Relaxed structures: In0.375Ga0.625As0.375Sb0.625/AlSb on GaSb(001)

Each layer is strained to the substrate's lattice, and an alloy is one quasirandom cell.

A superlattice of the two layers (Al24As10Ga15In9Sb38), relaxed in r2SCAN:
96
Lattice="8.6394 0 0 0 8.6394 0 0 0 36.8979" pbc="T T T"
Ga 4.23 0.041 0.697
Ga 4.311 4.267 0.736
In 0.08 0.005 0.798
Ga 0.003 4.28 0.784
As 2.188 4.227 2.101
As 6.445 4.235 2.103
As 2.303 0.08 2.228
Sb 6.334 0.067 2.276
Ga 2.226 2.198 3.56
In 2.28 6.431 3.625
Ga 6.42 2.317 3.661
In 6.333 6.311 3.747
Sb 0.032 2.22 5.05
Sb 4.287 2.291 5.246
Sb 0.023 6.454 5.231
As 4.263 6.323 5.369
In 8.636 0.069 6.809
In 4.315 8.548 6.784
In 0.113 4.284 6.927
Ga 4.208 4.389 6.901
As 2.26 4.347 8.447
Sb 6.388 4.337 8.439
Sb 2.155 8.622 8.546
Sb 6.482 8.604 8.554
Ga 2.208 2.307 9.856
Ga 6.434 2.189 9.961
Ga 2.115 6.337 9.971
Ga 6.565 6.425 10.076
Sb 0.033 2.284 11.356
As 0.05 6.322 11.415
Sb 4.284 2.198 11.474
Sb 4.3 6.449 11.525
In 0.12 8.552 12.857
Ga 4.202 0.031 12.963
Ga 0.012 4.373 12.979
Ga 4.32 4.297 13.063
As 2.24 0.067 14.438
Sb 6.409 0.063 14.393
As 2.161 4.267 14.366
As 6.489 4.278 14.362
Ga 2.17 2.192 15.771
Ga 6.493 2.28 15.827
In 2.257 6.463 15.893
In 6.38 6.387 15.963
Sb 0.023 2.189 17.354
Sb 4.316 2.205 17.352
Sb 0.018 6.476 17.548
As 4.299 6.466 17.574
Al 4.301 4.395 18.923
Al 4.323 8.589 18.863
Al 0.001 0.057 18.966
Al 0.026 4.286 19.002
Sb 2.19 0.019 20.48
Sb 6.454 0.017 20.479
Sb 2.186 4.316 20.536
Sb 6.461 4.316 20.492
Al 6.479 6.488 22.037
Al 2.187 2.153 22.07
Al 6.454 2.164 22.053
Al 2.163 6.5 22.051
Sb 4.324 2.16 23.642
Sb 8.636 2.16 23.591
Sb 4.324 6.487 23.609
Sb 8.637 6.488 23.601
Al 8.636 0.007 25.158
Al 4.319 4.331 25.176
Al 8.638 4.32 25.155
Al 4.321 8.635 25.18
Sb 2.151 0.002 26.724
Sb 6.485 0.002 26.724
Sb 2.153 4.32 26.728
Sb 6.484 4.32 26.728
Al 2.153 2.157 28.288
Al 6.481 2.156 28.284
Al 2.152 6.483 28.281
Al 6.481 6.485 28.278
Sb 4.319 2.144 29.84
Sb 4.319 6.49 29.83
Sb 8.633 6.483 29.84
Sb 8.633 2.154 29.854
Al 4.325 4.322 31.366
Al 8.623 4.327 31.396
Al 4.315 8.631 31.418
Al 8.635 8.629 31.414
Sb 2.168 4.329 32.909
Sb 6.458 4.329 32.953
Sb 2.151 8.621 32.982
Sb 6.478 8.62 32.983
Al 2.153 2.19 34.474
Al 6.468 2.166 34.504
Al 2.168 6.438 34.526
Al 6.456 6.461 34.558
Sb 0.003 2.231 36.023
Sb 4.296 2.165 36.033
Sb 0.007 6.378 36.073
Sb 4.295 6.465 36.129
